Hexagonal AgZr3C2 from first principles

AgZr3C2 was derived from MgZr3C2 (P63/mmc; itself a constructed crystal) by replacing Mg by Cd, then replacing Cd by Ag.

VASP relaxed the cell in r2SCAN, with PBE PAW potentials (C, Zr_sv, Ag), a 520 eV cutoff, Gaussian smearing of 0.1 eV. A copy was also relaxed with PBEsol (GPAW) and the machine-learned potential PET-OMat-S.

Computing times, on virtual CPUs of a shared AMD EPYC server
Method | k-points | One run
r2SCAN (VASP) | 11×11×2 | not given
PBEsol (GPAW) | 11×11×2 | 4.7 min on 4 CPUs
PET-OMat-S | n/a | 1.3 s on 1 CPU
One run is the wall time to compute the 12-atom cell from scratch, at fixed geometry with those k-points, plus any analysis of its bands, orbitals and charges, which differs between methods.

The formation energy's elemental references include diamond-cubic C. The density of states is a broadened average over interpolated bands, and can be 20% or more from the value at the Fermi level itself.

Formation energy (eV/atom): r2SCAN gives −0.743, PBEsol gives −0.681, PET-OMat-S gives −0.672
Volume per atom (Å³): r2SCAN gives 16.04, PBEsol gives 15.46, PET-OMat-S gives 15.97
Bulk modulus (GPa): PET-OMat-S gives 130
Density of states within 0.4 eV of E_F (states/eV per atom): r2SCAN gives 0.53, PBEsol gives 0.55

It has no band gap in r2SCAN, and the states at the Fermi level are mainly Zr d.

At 0 K, PET-OMat-S finds no imaginary vibration in a supercell of 48 atoms.

The crystal is hexagonal (P63/mmc). Its primitive cell in extended XYZ format, in Å:
12
Lattice="3.3259 0 0 -1.663 2.8803 0 0 0 20.0892" pbc="T T T"
C 0 1.92 11.463
C 1.663 0.96 8.627
C 1.663 0.96 1.418
C 0 1.92 18.671
Ag 0 0 5.022
Ag 0 0 15.067
Zr 0 0 0
Zr 0 0 10.045
Zr 0 1.92 2.609
Zr 1.663 0.96 17.48
Zr 1.663 0.96 12.654
Zr 0 1.92 7.435